Relaxed structures from a DFT study of an N dangling bond (backed by three Ga) near the interface of SiO2 on the polar faces of GaN

They can include metastable forms and reference structures, such as a clean host or a free molecule. Learned potentials proposed many of the starting structures, and made any amorphous part.

A reaction's end (Ga79H7N75O73Si33, charge +1), relaxed in r2SCAN:
267
Lattice="11.4786 0 0 -0.4415 11.4701 0 0.483 -0.349 25.1699" pbc="T T T"
N 2.299 8.864 0.439
N 8.455 7.22 0.511
N 4.591 11.129 0.608
N 9.369 4.199 0.711
N 6.242 4.898 0.747
N 3.218 5.749 0.716
N 0.113 6.499 0.719
N 5.407 8.028 0.689
N 10.706 9.579 0.831
N 7.717 10.37 0.849
N 1.886 0.477 0.86
N 10.31 1.198 0.922
N 7.192 1.94 0.903
N 4.108 2.737 0.968
N 0.996 3.488 1.066
Ga 4.069 9.362 1.217
Ga 11.113 4.757 1.339
Ga 8.005 5.454 1.268
Ga 1.876 7.077 1.26
Ga 10.246 7.752 1.252
Ga 7.194 8.563 1.325
Ga 1.025 10.102 1.319
Ga 6.754 0.126 1.389
Ga 3.717 0.896 1.351
Ga 8.971 2.445 1.438
Ga 2.76 4.011 1.422
Ga 4.993 6.221 1.37
Ga 0.561 1.714 1.505
Ga 5.878 3.203 1.525
Ga 9.448 10.897 1.5
N 10.245 7.787 3.246
N 4.087 9.327 3.222
N 6.747 0.128 3.35
N 3.674 0.898 3.337
N 11.138 4.74 3.343
N 8.051 5.506 3.261
N 4.981 6.267 3.315
N 1.894 7.057 3.251
N 7.185 8.544 3.281
N 1.017 10.076 3.285
N 8.946 2.445 3.396
N 5.865 3.2 3.441
N 2.771 3.988 3.392
N 9.409 10.851 3.424
N 0.572 1.676 3.453
Ga 3.214 5.79 3.946
Ga 0.117 6.546 3.901
Ga 8.501 7.271 3.938
Ga 5.41 8.061 3.922
Ga 2.346 8.826 3.931
Ga 10.737 9.55 3.95
Ga 1.913 0.375 3.971
Ga 10.271 1.17 4.034
Ga 7.183 1.905 4.012
Ga 4.087 2.681 4.005
Ga 0.996 3.483 3.988
Ga 9.358 4.247 3.963
Ga 6.307 5.006 3.982
Ga 7.627 10.32 3.974
Ga 4.541 11.085 3.962
N 1.891 0.382 5.927
N 7.171 1.916 5.95
N 0.995 3.462 5.933
N 9.371 4.245 5.919
N 6.301 5.004 5.931
N 3.224 5.762 5.899
N 0.123 6.522 5.88
N 8.501 7.278 5.903
N 5.421 8.051 5.898
N 2.346 8.829 5.896
N 10.744 9.557 5.905
N 7.63 10.323 5.931
N 4.542 11.091 5.928
N 10.282 1.163 5.981
N 4.074 2.695 5.959
Ga 8.934 2.451 6.543
Ga 11.145 4.733 6.532
Ga 1.902 7.041 6.502
Ga 10.262 7.793 6.538
Ga 6.751 0.128 6.574
Ga 3.65 0.891 6.561
Ga 0.591 1.67 6.573
Ga 5.858 3.218 6.559
Ga 2.75 3.993 6.559
Ga 8.049 5.513 6.594
Ga 4.983 6.275 6.574
Ga 7.182 8.548 6.574
Ga 4.11 9.312 6.575
Ga 1.01 10.079 6.58
Ga 9.408 10.815 6.552
N 1.926 7.038 8.438
N 6.762 0.131 8.531
N 3.641 0.896 8.514
N 0.604 1.663 8.53
N 8.92 2.448 8.471
N 5.842 3.221 8.506
N 2.716 4.004 8.505
N 11.141 4.709 8.482
N 4.983 6.266 8.542
N 10.262 7.791 8.493
N 7.194 8.55 8.539
N 9.432 10.804 8.501
N 8.031 5.503 8.558
N 4.125 9.31 8.55
N 1.014 10.087 8.558
Ga 10.265 1.165 9.024
Ga 0.154 6.517 9
Ga 7.161 1.94 9.139
Ga 4.051 2.72 9.069
Ga 9.368 4.214 9.136
Ga 2.336 8.795 9.143
Ga 4.545 11.125 9.136
Ga 1.906 0.392 9.24
Ga 0.973 3.45 9.196
Ga 6.262 4.976 9.244
Ga 3.212 5.767 9.176
Ga 8.508 7.278 9.203
Ga 5.458 8.024 9.213
Ga 10.744 9.538 9.215
Ga 7.671 10.334 9.176
N 10.23 1.177 10.899
N 0.225 6.515 10.869
N 3.984 2.752 10.953
N 7.123 1.949 11.085
N 9.357 4.199 11.072
N 3.223 5.756 11.111
N 2.373 8.792 11.096
N 7.738 10.359 11.123
N 4.533 11.144 11.117
N 0.899 3.422 11.223
N 8.508 7.263 11.178
N 5.483 8.044 11.232
N 1.928 0.401 11.292
N 6.215 4.947 11.253
N 10.788 9.479 11.254
Ga 4.13 9.335 11.498
Ga 11.102 4.835 11.615
Ga 6.8 0.153 11.712
Ga 0.427 1.559 11.727
Ga 8.919 2.409 11.675
Ga 5.721 3.111 11.737
Ga 10.344 7.59 11.681
Ga 9.533 10.901 11.689
Ga 3.749 1.04 11.758
Ga 2.718 3.986 11.789
Ga 8.015 5.442 11.772
Ga 1.893 7 11.768
Ga 7.27 8.611 11.897
Ga 1.091 10.031 11.925
Ga 4.923 6.26 11.964
O 10.636 6.047 13.055
O 10.969 0.332 13.189
O 4.882 2.034 13.206
H 2.74 3.929 13.319
H 1.678 6.92 13.287
O 8.933 1.979 13.434
O 6.645 -0.175 13.45
O 8.186 5.3 13.558
O 7.401 8.924 13.689
O 1.463 9.764 13.667
O 4.815 6.356 13.784
Si 9.606 5.575 14.246
Si 9.824 0.923 14.261
Si 7.076 10.345 14.413
O 8.508 11.104 14.739
Si 4.964 2.42 14.814
O 6.061 3.634 14.863
O 10.15 4.239 14.944
O 3.163 8.064 14.863
Si 2.391 9.487 14.942
O 3.556 10.631 14.953
Si 3.934 6.662 15.107
O 3.509 2.909 15.323
O 2.811 5.476 15.285
O 9.631 6.825 15.272
O 10.579 1.674 15.474
O 5.433 1.193 15.742
O 0.983 3.491 15.676
O 6.107 10.234 15.72
Si 10.893 3.202 15.935
Si 2.491 4.019 15.923
O 7.371 5.848 16.019
Si 4.739 11.072 15.981
Si 6.781 4.318 16.153
O 1.552 9.543 16.307
Si 8.522 6.949 16.433
O 4.773 6.782 16.526
O 8.196 8.528 16.642
O 7.91 3.3 16.688
O 10.514 9.869 16.85
O 5.623 4.446 17.287
O 10.35 3.362 17.467
O 2.63 4.131 17.503
Si 0.503 9.583 17.511
Si 9.032 9.652 17.48
O 4.222 10.797 17.486
O 8.124 10.979 17.667
Si 5.271 5.937 17.847
O 9.119 6.474 17.86
Si 8.818 3.209 18.041
O 0.526 8.16 18.305
O 0.926 10.785 18.531
O 6.602 6.443 18.67
O 8.567 1.824 18.814
Si 2.752 4.871 18.917
O 4.067 5.825 18.913
Si 4.879 -0.184 19.017
Si 8.014 0.318 18.978
O 9.378 9.193 19.003
O 6.423 0.264 19.127
O 8.339 4.368 19.078
Si 8.133 5.978 19.052
O 1.461 5.799 19.211
O 3.998 1.155 19.279
Si 0.992 7.298 19.6
O 2.912 3.654 19.948
O 4.031 10.046 20.01
Si 1.198 -0.141 20.057
O 1.643 1.403 20.27
Si 3.125 2.096 20.279
O 2.267 8.047 20.253
O 8.152 11.084 20.327
Si 9.432 10.105 20.351
O 8.597 6.625 20.451
O 10.699 11.098 20.478
H 11.085 3.254 20.564
O 11.232 7.137 20.654
H 10.389 3.386 20.787
Si 2.871 9.38 20.942
O 1.687 10.476 21.063
Si 9.767 7.369 21.291
O 9.474 8.955 21.474
O 3.943 2.187 21.671
O 5.378 0.054 22.321
O 3.245 8.947 22.476
Si 4.827 1.48 22.798
O 9.66 6.76 22.818
O 5.734 8.969 23.409
O 4.919 4.47 23.503
O 2.329 5.06 23.548
O 1.117 7.656 23.516
O 6.037 2.246 23.578
O 9.764 2.229 23.646
O 8.362 4.418 23.631
O 11.05 4.608 23.551
O 1.127 1.212 23.746
O 6.978 6.571 23.657
O 7.79 -0.232 23.811
O 4.284 6.913 23.8
O 8.325 8.649 23.833
Si 2.282 8.715 23.778
Ga 5.604 10.708 23.778
O 9.919 10.667 23.842
Ga 0.763 5.901 23.917
Si 8.533 7.063 23.935
O 1.629 10.211 23.887
O 3.716 1.01 23.952
Ga 6.606 4.019 23.962
Ga 10.867 0.909 24.105
Si 9.789 3.776 24.051
Si 3.777 5.388 24.085
Si 5.739 7.567 24.085
Si 8.448 10.182 24.247
Si 2.312 0.291 24.266
H 7.653 1.557 25.046
H 11.134 9.353 24.985
H 4.667 2.413 25.121

A reaction's end (Ga79H7N75O73Si33, charge +1), relaxed in r2SCAN:
267
Lattice="11.4786 0 0 -0.4415 11.4701 0 0.483 -0.349 25.1699" pbc="T T T"
N 2.313 8.871 0.416
N 8.453 7.218 0.503
N 9.376 4.205 0.704
N 6.244 4.9 0.744
N 3.209 5.748 0.735
N 0.11 6.506 0.711
N 5.4 8.017 0.691
N 4.579 11.134 0.656
N 1.907 0.516 0.778
N 10.714 9.596 0.798
N 7.699 10.366 0.824
N 10.294 1.206 0.89
N 7.19 1.938 0.893
N 4.108 2.726 0.947
N 0.996 3.496 0.853
Ga 4.067 9.349 1.248
Ga 8.012 5.457 1.285
Ga 1.868 7.086 1.276
Ga 10.247 7.762 1.252
Ga 7.191 8.556 1.328
Ga 1.037 10.11 1.299
Ga 6.763 0.132 1.42
Ga 3.72 0.903 1.41
Ga 11.109 4.774 1.383
Ga 4.989 6.216 1.392
Ga 0.541 1.73 1.491
Ga 8.966 2.457 1.451
Ga 5.879 3.204 1.53
Ga 2.756 4.009 1.453
Ga 9.437 10.901 1.482
N 1.89 7.065 3.249
N 10.245 7.795 3.235
N 4.086 9.329 3.23
N 3.668 0.907 3.346
N 11.139 4.742 3.327
N 8.052 5.51 3.261
N 4.979 6.267 3.321
N 7.182 8.55 3.276
N 1.02 10.095 3.253
N 6.747 0.135 3.359
N 0.576 1.69 3.401
N 8.945 2.454 3.391
N 5.861 3.204 3.435
N 2.76 3.988 3.372
N 9.409 10.86 3.401
Ga 0.111 6.542 3.916
Ga 8.502 7.277 3.944
Ga 5.41 8.06 3.938
Ga 2.339 8.833 3.939
Ga 10.737 9.559 3.942
Ga 1.897 0.392 3.981
Ga 10.28 1.181 4.028
Ga 7.186 1.917 4.026
Ga 4.08 2.7 4.024
Ga 0.99 3.487 4.005
Ga 9.368 4.256 3.978
Ga 6.31 5.01 3.996
Ga 3.207 5.786 3.96
Ga 7.633 10.324 3.983
Ga 4.54 11.089 3.98
N 1.889 0.39 5.921
N 0.992 3.468 5.929
N 9.367 4.253 5.92
N 6.3 5.01 5.934
N 3.223 5.771 5.898
N 0.122 6.532 5.879
N 8.502 7.285 5.9
N 5.421 8.057 5.9
N 2.344 8.839 5.892
N 10.746 9.567 5.891
N 7.633 10.33 5.929
N 4.54 11.098 5.93
N 10.283 1.171 5.966
N 7.17 1.925 5.952
N 4.074 2.702 5.961
Ga 8.937 2.459 6.549
Ga 11.144 4.74 6.542
Ga 1.902 7.048 6.515
Ga 10.267 7.801 6.543
Ga 6.753 0.136 6.581
Ga 3.646 0.9 6.571
Ga 0.589 1.681 6.58
Ga 5.856 3.225 6.574
Ga 2.744 4.003 6.57
Ga 8.05 5.517 6.604
Ga 4.979 6.279 6.585
Ga 7.185 8.553 6.581
Ga 4.107 9.317 6.584
Ga 1.01 10.088 6.587
Ga 9.414 10.826 6.553
N 1.929 7.048 8.438
N 6.763 0.139 8.53
N 3.641 0.903 8.515
N 0.606 1.67 8.529
N 8.921 2.455 8.471
N 5.843 3.23 8.513
N 2.716 4.012 8.505
N 11.141 4.717 8.48
N 4.987 6.274 8.543
N 10.263 7.801 8.492
N 7.197 8.557 8.54
N 9.436 10.812 8.496
N 8.031 5.509 8.561
N 4.126 9.317 8.55
N 1.015 10.094 8.558
Ga 10.268 1.174 9.028
Ga 0.159 6.524 9.011
Ga 7.165 1.949 9.143
Ga 4.048 2.73 9.077
Ga 9.372 4.221 9.141
Ga 4.544 11.132 9.137
Ga 1.906 0.398 9.243
Ga 0.974 3.461 9.201
Ga 3.213 5.775 9.191
Ga 8.513 7.284 9.206
Ga 5.459 8.029 9.217
Ga 2.335 8.797 9.155
Ga 10.746 9.544 9.218
Ga 7.675 10.342 9.174
Ga 6.263 4.987 9.254
N 10.234 1.184 10.902
N 0.227 6.522 10.874
N 3.987 2.76 10.958
N 7.128 1.956 11.088
N 9.358 4.205 11.077
N 3.227 5.766 11.111
N 2.376 8.799 11.1
N 7.744 10.366 11.116
N 4.537 11.151 11.116
N 0.901 3.43 11.22
N 8.513 7.265 11.178
N 5.487 8.052 11.234
N 1.931 0.406 11.293
N 6.216 4.957 11.263
N 10.791 9.486 11.253
Ga 4.131 9.342 11.496
Ga 11.107 4.844 11.615
Ga 6.803 0.159 11.704
Ga 0.433 1.571 11.723
Ga 8.924 2.416 11.678
Ga 5.722 3.118 11.735
Ga 10.351 7.594 11.683
Ga 9.54 10.907 11.687
Ga 3.751 1.047 11.752
Ga 2.719 3.999 11.805
Ga 8.018 5.448 11.78
Ga 1.895 6.999 11.798
Ga 7.278 8.614 11.883
Ga 1.095 10.033 11.925
Ga 4.914 6.269 11.972
O 10.63 6.043 13.064
O 10.977 0.338 13.191
O 4.896 2.029 13.208
H 2.738 3.935 13.328
H 1.681 6.929 13.306
O 6.665 -0.178 13.443
O 8.942 1.988 13.44
O 8.182 5.301 13.57
O 7.447 8.925 13.674
O 1.457 9.753 13.669
O 4.801 6.395 13.797
Si 9.835 0.929 14.26
Si 9.605 5.578 14.252
Si 7.105 10.34 14.393
O 8.522 11.111 14.747
Si 4.971 2.404 14.813
O 6.061 3.626 14.88
O 3.134 8.061 14.949
Si 2.384 9.492 14.945
O 3.571 10.618 14.918
O 10.142 4.249 14.973
Si 3.929 6.665 15.132
O 3.515 2.88 15.328
O 2.831 5.462 15.319
O 9.625 6.828 15.281
O 10.581 1.676 15.483
O 5.447 1.172 15.738
O 0.984 3.49 15.679
O 6.129 10.207 15.692
Si 10.896 3.203 15.942
Si 2.501 3.997 15.917
Si 4.764 11.046 15.937
O 7.367 5.844 16.04
Si 6.781 4.312 16.166
O 1.543 9.626 16.308
Si 8.519 6.948 16.441
O 4.782 6.774 16.551
O 7.914 3.3 16.707
O 8.191 8.528 16.66
O 10.491 9.909 16.846
O 5.629 4.431 17.309
O 4.267 10.731 17.448
O 10.359 3.349 17.484
O 2.643 4.075 17.505
Si 0.483 9.619 17.496
Si 9.016 9.667 17.481
O 8.082 10.977 17.678
Si 5.269 5.92 17.863
O 9.114 6.478 17.872
Si 8.825 3.208 18.052
O 0.501 8.179 18.267
O 0.898 10.806 18.546
O 6.596 6.421 18.705
O 8.562 1.825 18.833
Si 4.865 -0.18 18.949
Si 2.728 4.857 18.892
O 4.056 5.792 18.924
Si 7.991 0.325 18.987
O 9.387 9.226 19.006
O 3.962 1.172 19.09
O 8.365 4.367 19.102
O 1.429 5.789 19.146
Si 8.137 5.974 19.065
O 6.395 0.289 19.158
Si 0.986 7.297 19.538
O 2.842 3.642 19.946
O 3.986 10.119 20.012
Si 1.191 -0.171 20.086
O 2.311 8.011 20.136
Si 3.178 2.089 20.168
O 8.126 11.085 20.338
O 1.748 1.33 20.38
Si 9.427 10.13 20.357
O 8.611 6.636 20.458
O 10.675 11.155 20.494
O 11.254 7.159 20.635
Si 2.856 9.331 20.89
O 1.601 10.338 21.06
Si 9.788 7.386 21.282
O 4.212 2.209 21.436
O 9.493 8.972 21.473
O 3.263 8.83 22.39
O 5.038 0.007 22.637
Si 4.932 1.585 22.705
O 9.684 6.776 22.816
H 2.825 2.272 23.403
O 5.673 8.955 23.43
O 6.155 2.267 23.477
O 11.086 4.582 23.542
O 1.138 7.676 23.519
O 9.714 2.262 23.61
O 4.866 4.369 23.573
O 8.389 4.501 23.642
O 2.311 5.004 23.582
O 6.95 6.539 23.647
O 1.013 1.149 23.679
O 3.397 1.544 23.716
Si 2.353 8.691 23.738
O 7.744 -0.27 23.76
O 4.282 6.864 23.789
O 8.269 8.611 23.815
O 1.836 10.259 23.781
O 9.866 10.646 23.802
Ga 0.756 5.922 23.924
Si 8.524 7.022 23.923
Ga 5.571 10.671 23.896
Ga 6.624 4.082 23.967
Ga 10.744 0.897 24.097
Si 9.794 3.797 24.054
Si 3.759 5.36 24.121
Si 5.724 7.547 24.096
Si 2.235 0.308 24.223
Si 8.404 10.147 24.219
H 7.653 1.559 25.037
H 1.449 3.154 25.002
H 11.124 9.345 24.95
H 4.68 2.439 25.108

A reaction's end (Ga79H7N75O73Si33, charge +1), relaxed in r2SCAN:
267
Lattice="11.4786 0 0 -0.4415 11.4701 0 0.483 -0.349 25.1699" pbc="T T T"
N 2.302 8.866 0.434
N 8.458 7.222 0.506
N 4.593 11.131 0.602
N 9.371 4.201 0.706
N 6.245 4.9 0.742
N 3.22 5.75 0.711
N 0.115 6.501 0.714
N 5.41 8.029 0.684
N 10.708 9.58 0.826
N 7.719 10.372 0.844
N 1.888 0.479 0.855
N 10.312 1.2 0.917
N 7.195 1.941 0.898
N 4.11 2.739 0.963
N 0.999 3.49 1.061
Ga 10.249 7.753 1.246
Ga 4.071 9.364 1.212
Ga 3.719 0.898 1.346
Ga 11.115 4.759 1.333
Ga 8.008 5.455 1.263
Ga 1.878 7.079 1.255
Ga 7.196 8.565 1.32
Ga 1.028 10.104 1.314
Ga 6.756 0.128 1.384
Ga 8.974 2.447 1.433
Ga 2.763 4.013 1.417
Ga 4.995 6.223 1.365
Ga 0.564 1.716 1.5
Ga 5.88 3.205 1.52
Ga 9.451 10.899 1.495
N 1.896 7.058 3.245
N 10.247 7.789 3.241
N 4.089 9.329 3.217
N 6.749 0.13 3.344
N 3.676 0.9 3.332
N 11.14 4.741 3.337
N 8.053 5.507 3.256
N 4.984 6.269 3.309
N 7.187 8.546 3.276
N 1.019 10.078 3.28
N 0.574 1.677 3.448
N 8.948 2.446 3.391
N 5.868 3.201 3.436
N 2.773 3.989 3.386
N 9.412 10.853 3.419
Ga 3.217 5.792 3.941
Ga 0.119 6.547 3.896
Ga 8.503 7.272 3.933
Ga 5.413 8.062 3.917
Ga 2.349 8.828 3.925
Ga 10.74 9.551 3.945
Ga 1.916 0.376 3.966
Ga 10.274 1.172 4.029
Ga 7.185 1.907 4.007
Ga 4.089 2.683 4
Ga 0.999 3.485 3.983
Ga 9.361 4.249 3.958
Ga 6.31 5.008 3.977
Ga 7.63 10.322 3.969
Ga 4.543 11.087 3.957
N 1.894 0.384 5.922
N 7.173 1.918 5.945
N 0.997 3.464 5.928
N 9.373 4.247 5.914
N 6.303 5.006 5.926
N 3.226 5.764 5.894
N 0.126 6.523 5.875
N 8.503 7.28 5.898
N 5.423 8.052 5.893
N 2.349 8.831 5.891
N 10.746 9.559 5.9
N 7.633 10.325 5.926
N 4.544 11.093 5.923
N 10.284 1.165 5.976
N 4.077 2.696 5.954
Ga 8.936 2.453 6.538
Ga 11.147 4.734 6.527
Ga 1.904 7.043 6.497
Ga 10.265 7.795 6.533
Ga 9.411 10.817 6.547
Ga 6.754 0.129 6.569
Ga 3.653 0.893 6.556
Ga 0.593 1.672 6.568
Ga 5.86 3.219 6.554
Ga 2.752 3.995 6.554
Ga 8.051 5.515 6.589
Ga 4.986 6.276 6.569
Ga 7.185 8.549 6.569
Ga 4.112 9.314 6.57
Ga 1.013 10.081 6.575
N 1.929 7.04 8.433
N 6.764 0.133 8.526
N 3.643 0.898 8.509
N 0.607 1.665 8.525
N 8.922 2.45 8.466
N 5.844 3.223 8.501
N 2.718 4.006 8.5
N 11.143 4.71 8.476
N 4.986 6.268 8.537
N 10.264 7.793 8.488
N 7.197 8.552 8.534
N 4.128 9.311 8.545
N 9.434 10.805 8.496
N 8.033 5.504 8.553
N 1.016 10.089 8.553
Ga 10.268 1.167 9.019
Ga 0.156 6.518 8.995
Ga 7.164 1.941 9.134
Ga 4.053 2.721 9.064
Ga 9.371 4.215 9.131
Ga 2.338 8.797 9.138
Ga 4.547 11.127 9.13
Ga 1.908 0.393 9.235
Ga 0.976 3.452 9.191
Ga 6.265 4.978 9.239
Ga 3.215 5.769 9.171
Ga 8.511 7.28 9.198
Ga 5.461 8.025 9.208
Ga 10.747 9.54 9.21
Ga 7.673 10.336 9.171
N 10.233 1.179 10.894
N 3.987 2.754 10.948
N 0.228 6.517 10.863
N 7.126 1.951 11.08
N 9.359 4.201 11.067
N 3.226 5.758 11.106
N 2.375 8.794 11.091
N 7.741 10.361 11.117
N 4.536 11.146 11.112
N 0.902 3.424 11.218
N 6.218 4.948 11.248
N 8.51 7.264 11.173
N 5.485 8.045 11.227
N 10.791 9.481 11.249
N 1.931 0.403 11.287
Ga 4.132 9.337 11.493
Ga 11.105 4.837 11.61
Ga 6.802 0.154 11.707
Ga 0.43 1.561 11.722
Ga 8.922 2.41 11.67
Ga 5.724 3.113 11.732
Ga 10.346 7.592 11.676
Ga 9.536 10.902 11.684
Ga 3.752 1.041 11.752
Ga 2.721 3.988 11.784
Ga 8.018 5.444 11.767
Ga 1.895 7.002 11.763
Ga 7.272 8.612 11.892
Ga 1.093 10.033 11.92
Ga 4.926 6.262 11.959
O 10.638 6.049 13.05
O 10.971 0.334 13.184
O 4.885 2.036 13.201
H 2.743 3.931 13.314
H 1.68 6.922 13.282
O 6.647 -0.173 13.445
O 8.935 1.981 13.429
O 8.188 5.302 13.553
O 7.403 8.926 13.683
O 1.466 9.766 13.661
O 4.817 6.358 13.779
Si 9.609 5.577 14.241
Si 9.827 0.925 14.256
Si 7.079 10.347 14.408
O 8.511 11.106 14.733
Si 4.966 2.421 14.809
O 6.063 3.636 14.858
O 10.153 4.241 14.938
O 3.165 8.066 14.857
Si 2.393 9.489 14.937
O 3.558 10.633 14.948
Si 3.937 6.664 15.102
O 3.512 2.911 15.317
O 2.814 5.478 15.279
O 9.634 6.826 15.267
O 10.582 1.676 15.469
O 5.436 1.195 15.737
O 0.986 3.493 15.671
O 6.109 10.236 15.715
Si 10.896 3.204 15.93
Si 2.494 4.021 15.917
O 7.374 5.85 16.014
Si 4.742 11.074 15.976
Si 6.783 4.32 16.148
O 1.555 9.544 16.302
Si 8.525 6.951 16.427
O 4.775 6.784 16.52
O 8.198 8.531 16.636
O 7.912 3.302 16.683
O 10.517 9.871 16.845
O 5.625 4.448 17.282
O 10.352 3.364 17.462
O 2.633 4.134 17.498
Si 0.506 9.585 17.505
Si 9.034 9.654 17.475
O 4.225 10.799 17.482
O 8.127 10.982 17.662
Si 5.273 5.939 17.842
O 9.121 6.477 17.854
Si 8.82 3.211 18.036
O 0.528 8.162 18.3
O 0.928 10.787 18.526
O 6.604 6.445 18.664
O 8.57 1.826 18.809
Si 2.754 4.873 18.912
O 4.07 5.827 18.909
Si 4.882 -0.182 19.012
Si 8.017 0.32 18.973
Si 8.136 5.981 19.047
O 9.38 9.195 18.998
O 6.426 0.266 19.121
O 8.341 4.371 19.073
O 1.464 5.801 19.206
O 4 1.157 19.275
Si 0.995 7.3 19.595
O 2.915 3.656 19.942
O 4.034 10.048 20.005
Si 1.201 -0.139 20.051
O 2.269 8.049 20.248
O 1.645 1.405 20.265
Si 3.127 2.098 20.274
Si 9.434 10.107 20.346
O 8.154 11.086 20.322
O 8.6 6.627 20.445
H 11.106 3.263 20.546
O 10.702 11.1 20.472
O 11.235 7.139 20.649
H 10.426 3.46 20.772
Si 2.874 9.382 20.937
O 1.69 10.478 21.057
Si 9.77 7.371 21.285
O 9.477 8.957 21.469
O 3.945 2.189 21.666
O 5.381 0.056 22.315
O 3.248 8.949 22.47
Si 4.829 1.481 22.793
O 9.662 6.762 22.812
O 5.737 8.971 23.404
O 4.922 4.471 23.497
O 11.052 4.61 23.546
O 2.332 5.062 23.543
O 1.119 7.658 23.511
O 6.039 2.248 23.572
O 9.767 2.231 23.641
O 8.365 4.42 23.626
O 1.129 1.213 23.741
O 6.98 6.572 23.652
O 7.793 -0.231 23.806
O 4.286 6.915 23.795
Si 2.285 8.716 23.772
O 8.327 8.651 23.828
Ga 5.607 10.71 23.772
O 9.922 10.669 23.837
O 3.718 1.012 23.947
Ga 0.765 5.903 23.912
Si 8.535 7.065 23.93
O 1.631 10.212 23.881
Si 9.791 3.778 24.046
Ga 6.609 4.02 23.957
Ga 10.87 0.911 24.1
Si 3.78 5.39 24.079
Si 5.742 7.569 24.08
Si 8.451 10.184 24.242
Si 2.315 0.293 24.26
H 7.655 1.559 25.041
H 11.137 9.355 24.979
H 4.669 2.414 25.116
